Relaxed structures from a DFT study of these cases:
- interstitial N in TiSi (Pnma)
- a neutral Si vacancy in TiSi (Pnma)
- N trapped at a vacancy of Si in TiSi (Pnma)
- a neutral Ti vacancy in TiSi (Pnma)
- N trapped at a vacancy of Ti in TiSi (Pnma)
- N migration by the interstitial mechanism in TiSi (Pnma)

They can include metastable forms, forms that only their symmetry keeps from distorting, and reference structures, such as a clean host or a free molecule. Many lattices were held, and may come from another functional. Learned potentials proposed many of the starting structures, and made any amorphous part.

A supercell (1 N, 48 Si and 48 Ti atoms), relaxed in r2SCAN:
97
Lattice="6.511 0 9.9845 6.511 0 -9.9845 6.511 10.8964 0" pbc="T T T"
Si 12.719 9.968 -8.212
Ti 10.908 8.149 -8.12
Ti 8.468 2.724 -6.913
Si 6.727 0.883 -6.777
Ti 8.606 6.322 -6.83
Si 13.302 8.16 -6.759
Si 10.022 4.499 -5.656
Si 10.05 8.147 -5.711
Ti 5.355 2.725 -5.631
Ti 11.864 6.309 -5.63
Ti 11.867 9.962 -5.622
Ti 7.651 0.918 -4.379
Ti 7.651 4.53 -4.38
Ti 14.166 8.17 -4.353
Si 9.473 6.364 -4.252
Si 9.485 9.976 -4.268
Si 15.984 9.981 -4.251
Si 9.423 2.724 -4.134
Ti 10.922 0.924 -3.155
Si 6.219 2.724 -3.217
Ti 10.922 4.525 -3.156
Si 6.228 6.36 -3.219
Si 12.736 6.356 -3.222
Si 12.739 9.985 -3.219
Ti 4.405 0.906 -3.142
Ti 10.914 8.172 -3.127
Ti 15.132 6.362 -1.856
Ti 8.621 9.983 -1.856
Si 6.792 0.906 -1.78
Ti 8.596 2.724 -1.803
Si 6.792 4.542 -1.78
Si 13.314 4.551 -1.76
Ti 8.62 6.36 -1.847
Si 6.798 8.172 -1.771
Si 13.309 8.173 -1.771
Ti 15.13 9.985 -1.847
Si 3.541 0.897 -0.744
Si 10.062 0.9 -0.732
Ti 11.868 2.724 -0.651
Si 10.062 4.549 -0.733
Si 3.541 4.552 -0.744
Si 10.052 8.188 -0.715
Si 16.563 8.157 -0.715
Ti 5.354 2.725 -0.623
Ti 5.37 6.35 -0.636
Ti 11.873 6.372 -0.641
Ti 11.881 9.995 -0.636
Ti 18.384 9.973 -0.641
Ti 7.684 0.875 0.616
Si 2.899 2.724 0.608
Ti 7.684 4.574 0.616
Ti 7.656 8.177 0.645
Ti 14.167 8.168 0.645
Ti 1.123 0.907 0.658
Si 9.489 2.724 0.716
Ti 14.145 4.542 0.658
Si 16.001 6.328 0.744
Si 9.491 6.377 0.72
Si 9.49 10.017 0.744
Si 16.001 9.969 0.721
Si 6.383 2.725 1.724
Si 12.666 2.724 1.753
Si 6.215 6.34 1.779
Si 12.719 6.377 1.773
Si 12.726 10.005 1.779
Ti 10.885 0.89 1.853
Ti 4.408 1.046 1.893
Ti 4.409 4.404 1.892
Ti 10.886 4.559 1.852
Ti 10.907 8.196 1.864
Ti 8.678 2.725 3.133
Ti 8.631 6.373 3.133
Ti 15.141 9.972 3.134
Si 6.846 0.906 3.209
Si 6.847 4.544 3.208
Si 13.239 4.565 3.207
Si 13.302 8.185 3.225
Ti 8.606 10.023 3.155
N 3.892 2.729 3.286
Si 3.511 0.948 4.33
Si 10.059 0.892 4.274
Si 10.059 4.556 4.274
Si 10.05 8.198 4.274
Ti 5.52 2.725 4.373
Ti 11.868 6.383 4.362
Ti 11.864 10.036 4.355
Ti 7.68 0.901 5.642
Ti 7.68 4.548 5.642
Ti 14.166 8.175 5.631
Si 9.494 2.724 5.704
Si 9.485 6.369 5.717
Si 6.261 2.724 6.807
Ti 10.916 4.543 6.842
Si 12.736 9.989 6.762
Ti 10.914 8.172 6.857
Ti 8.629 2.724 8.104
Si 6.803 0.897 8.225

A supercell (1 N, 47 Si and 48 Ti atoms), relaxed in r2SCAN:
96
Lattice="6.511 0 9.9845 6.511 0 -9.9845 6.511 10.8964 0" pbc="T T T"
Si 12.77 9.994 -8.203
Ti 10.928 8.173 -8.12
Ti 8.806 2.478 -6.795
Ti 8.625 6.354 -6.844
Si 13.363 8.2 -6.761
Si 6.803 0.908 -6.74
Si 10.038 4.49 -5.703
Si 10.062 8.163 -5.71
Ti 5.368 2.733 -5.626
Ti 11.869 6.342 -5.632
Ti 11.879 9.981 -5.626
Ti 7.602 0.909 -4.312
Si 9.466 2.65 -4.258
Ti 7.665 4.531 -4.337
Si 9.477 6.349 -4.276
Ti 14.176 8.182 -4.337
Si 9.471 9.992 -4.281
Si 15.978 10.063 -4.258
Ti 4.4 0.909 -3.156
Si 6.214 2.734 -3.213
Si 6.219 6.361 -3.224
Si 12.73 6.353 -3.224
Si 12.726 9.98 -3.213
Ti 10.883 0.909 -3.071
Ti 10.893 4.537 -3.136
Ti 10.904 8.168 -3.138
Ti 8.62 6.359 -1.861
Ti 15.132 6.354 -1.861
Ti 8.608 9.986 -1.877
Si 6.784 0.908 -1.774
Ti 8.607 2.729 -1.832
Si 13.299 4.532 -1.786
Si 6.796 4.552 -1.771
Si 6.788 8.181 -1.786
Si 13.306 8.162 -1.771
Ti 15.117 9.985 -1.832
Si 3.534 0.908 -0.783
Si 10.044 0.909 -0.701
Ti 5.363 2.735 -0.661
Si 3.54 4.543 -0.727
Si 10.056 4.544 -0.718
Si 10.051 8.17 -0.727
Si 16.567 8.169 -0.718
Ti 11.874 9.978 -0.661
Ti 11.881 2.717 -0.641
Ti 11.886 6.35 -0.628
Ti 5.375 6.363 -0.628
Ti 18.392 9.997 -0.641
Ti 1.141 0.908 0.613
Ti 7.683 0.908 0.614
Ti 14.17 4.542 0.635
Ti 7.661 4.554 0.646
Ti 7.659 8.171 0.634
Ti 14.172 8.159 0.647
Si 2.97 2.717 0.701
Si 9.492 2.733 0.731
Si 9.487 6.361 0.733
Si 15.998 6.352 0.733
Si 9.481 9.996 0.701
Si 16.003 9.981 0.731
Ti 4.477 0.909 1.735
Si 6.251 2.726 1.748
Si 12.762 9.987 1.748
Si 12.77 2.72 1.781
Ti 4.405 4.524 1.847
Si 6.235 6.356 1.797
Si 12.746 6.357 1.797
Ti 10.916 8.188 1.847
Ti 10.929 0.909 1.856
Ti 10.928 4.54 1.864
Ti 8.644 2.745 3.129
Ti 8.625 6.359 3.141
Ti 15.155 9.968 3.128
Si 6.877 0.908 3.169
Si 6.756 4.503 3.242
Si 13.363 4.513 3.224
Si 13.267 8.21 3.241
Ti 8.805 10.234 3.19
N 3.767 0.908 3.506
Si 10.061 0.909 4.26
Ti 5.173 2.489 4.269
Si 10.062 4.55 4.274
Si 10.037 8.223 4.282
Ti 11.684 10.224 4.269
Ti 11.868 6.372 4.352
Ti 7.627 0.908 5.602
Ti 7.659 4.538 5.632
Ti 14.17 8.175 5.632
Si 9.471 2.722 5.704
Si 9.477 6.364 5.709
Si 6.186 2.721 6.717
Si 12.697 9.993 6.716
Ti 10.904 4.545 6.847
Ti 10.893 8.177 6.848
Ti 8.608 2.727 8.108
Si 6.785 0.908 8.182

A supercell (1 N, 48 Si and 47 Ti atoms), relaxed in r2SCAN:
96
Lattice="6.511 0 9.9845 6.511 0 -9.9845 6.511 10.8964 0" pbc="T T T"
Si 12.969 10.197 -8.305
Ti 10.983 8.277 -8.138
Ti 8.641 2.746 -6.823
Ti 8.614 6.352 -6.848
Si 13.302 8.191 -6.787
Si 6.904 0.908 -6.592
Ti 5.364 2.702 -5.683
Si 10.064 4.552 -5.712
Si 10.061 8.171 -5.732
Ti 11.875 10.01 -5.684
Ti 11.885 6.362 -5.628
Ti 7.656 4.543 -4.357
Ti 14.167 8.169 -4.358
Ti 7.695 0.908 -4.268
Si 9.496 2.729 -4.268
Si 9.483 6.358 -4.267
Si 9.485 9.982 -4.282
Si 16.007 9.983 -4.268
Si 6.207 2.729 -3.235
Si 12.74 6.344 -3.211
Si 6.229 6.368 -3.211
Si 12.718 9.984 -3.235
Ti 4.391 0.908 -3.13
Ti 10.93 0.908 -3.123
Ti 10.92 4.533 -3.134
Ti 10.902 8.163 -3.122
Ti 8.592 2.754 -1.876
Ti 8.645 9.958 -1.886
Ti 15.103 9.958 -1.876
Si 6.778 0.908 -1.773
Si 6.783 4.547 -1.773
Ti 15.136 6.348 -1.844
Ti 8.625 6.364 -1.843
Si 6.785 8.2 -1.75
Si 13.293 8.165 -1.773
Si 13.296 4.511 -1.75
Si 9.906 0.907 -0.774
Si 3.494 0.908 -0.722
Si 3.541 4.538 -0.679
Si 10.072 4.513 -0.717
Si 10.052 8.174 -0.679
Si 16.582 8.198 -0.717
Ti 11.87 2.57 -0.627
Ti 5.362 2.719 -0.642
Ti 11.88 6.341 -0.639
Ti 5.369 6.37 -0.639
Ti 11.873 9.993 -0.642
Ti 18.38 10.141 -0.627
Ti 7.6 0.908 0.633
Ti 7.657 4.548 0.638
Ti 14.168 8.165 0.638
N 12.57 0.907 0.748
Si 2.861 2.673 0.714
Si 9.459 2.708 0.718
Ti 14.178 4.551 0.656
Si 9.513 6.324 0.741
Si 16.024 6.388 0.741
Ti 7.667 8.161 0.655
Si 9.372 10.04 0.714
Si 15.97 10.005 0.718
Si 12.968 2.515 1.68
Ti 4.396 0.908 1.847
Si 6.206 2.734 1.766
Ti 10.983 4.434 1.847
Si 12.727 6.341 1.777
Si 6.216 6.371 1.777
Si 12.717 9.978 1.765
Ti 10.845 0.908 1.855
Ti 4.396 4.541 1.854
Ti 10.907 8.172 1.854
Ti 8.603 2.728 3.135
Ti 8.614 6.36 3.137
Ti 15.114 9.984 3.135
Si 6.781 0.908 3.192
Si 6.791 4.546 3.213
Si 13.302 4.521 3.198
Si 13.302 8.166 3.214
Ti 8.641 9.966 3.161
Si 3.548 0.908 4.264
Si 10.032 0.908 4.282
Ti 5.366 2.723 4.344
Si 10.061 4.541 4.253
Si 10.064 8.161 4.273
Ti 11.876 9.989 4.344
Ti 11.885 6.35 4.356
Ti 7.648 0.908 5.584
Ti 7.658 4.54 5.631
Ti 14.169 8.172 5.631
Si 9.485 2.73 5.703
Si 9.483 6.354 5.717
Si 6.239 2.712 6.751
Si 12.75 10 6.751
Ti 10.902 4.549 6.862
Ti 10.92 8.179 6.851
Ti 8.644 2.754 8.099
Si 6.912 0.908 8.162

A supercell (1 N, 48 Si and 47 Ti atoms), relaxed in r2SCAN:
96
Lattice="6.511 0 9.9845 6.511 0 -9.9845 6.511 10.8964 0" pbc="T T T"
Si 12.845 10.041 -8.27
Ti 10.929 8.194 -8.131
Si 6.836 0.907 -6.788
Ti 8.623 2.748 -6.817
Ti 8.609 6.345 -6.848
Si 13.286 8.181 -6.789
Si 10.053 4.539 -5.71
Si 10.065 8.149 -5.739
Ti 5.37 2.711 -5.643
Ti 11.878 6.346 -5.634
Ti 11.881 10.001 -5.643
Ti 7.646 0.907 -4.358
Ti 7.645 4.529 -4.363
Ti 14.156 8.183 -4.363
Si 9.478 2.717 -4.265
Si 9.474 6.347 -4.27
Si 9.512 9.947 -4.335
Si 15.989 9.995 -4.265
Si 6.201 2.714 -3.223
Si 6.217 6.343 -3.226
Si 12.728 6.368 -3.226
Si 12.712 9.997 -3.223
Ti 4.328 0.907 -3.111
Ti 10.934 0.908 -3.146
Ti 10.914 4.534 -3.129
Ti 10.901 8.164 -3.121
N 2.128 0.907 -1.957
Ti 8.618 2.723 -1.859
Ti 8.619 6.354 -1.854
Ti 15.13 6.357 -1.854
Ti 8.643 9.822 -1.901
Ti 15.129 9.989 -1.858
Si 6.802 0.907 -1.78
Si 6.788 4.529 -1.775
Si 13.277 4.575 -1.771
Si 6.766 8.137 -1.771
Si 13.299 8.182 -1.775
Si 3.506 0.907 -0.673
Si 10.068 0.908 -0.735
Ti 11.876 2.728 -0.655
Si 10.053 4.533 -0.72
Si 3.567 4.572 -0.674
Si 10.078 8.139 -0.674
Si 16.564 8.179 -0.72
Ti 18.386 9.984 -0.655
Ti 5.344 2.71 -0.65
Ti 5.369 6.358 -0.632
Ti 11.88 6.353 -0.632
Ti 11.856 10.001 -0.65
Ti 7.652 0.907 0.639
Ti 7.653 4.525 0.635
Ti 14.166 4.589 0.634
Ti 7.655 8.122 0.634
Ti 14.164 8.186 0.635
Si 2.855 2.716 0.717
Si 9.483 2.716 0.717
Si 9.488 6.329 0.74
Si 15.999 6.382 0.739
Si 9.366 9.995 0.717
Si 15.994 9.996 0.717
Si 12.845 2.67 1.714
Si 6.207 2.708 1.772
Si 6.212 6.342 1.779
Si 12.723 6.369 1.779
Si 12.718 10.003 1.772
Ti 4.357 0.907 1.85
Ti 10.92 0.908 1.855
Ti 4.391 4.525 1.859
Ti 10.929 4.517 1.853
Ti 10.902 8.187 1.859
Ti 8.624 2.721 3.126
Ti 8.609 6.366 3.137
Ti 15.135 9.991 3.126
Si 6.803 0.908 3.24
Si 6.795 4.53 3.216
Si 13.287 4.53 3.196
Si 13.306 8.181 3.216
Ti 8.623 9.963 3.168
Si 10.065 4.563 4.246
Si 3.536 0.907 4.262
Si 10.061 0.908 4.259
Si 10.053 8.172 4.275
Ti 5.364 2.72 4.358
Ti 11.878 6.365 4.351
Ti 11.875 9.992 4.358
Si 9.512 2.764 5.649
Ti 7.647 4.548 5.629
Ti 14.158 8.164 5.629
Ti 7.712 0.908 5.697
Si 9.475 6.364 5.714
Si 6.228 2.722 6.773
Si 12.739 9.989 6.773
Ti 10.901 4.547 6.864
Ti 10.914 8.178 6.856
Ti 8.643 2.89 8.083
Si 6.82 0.907 8.37
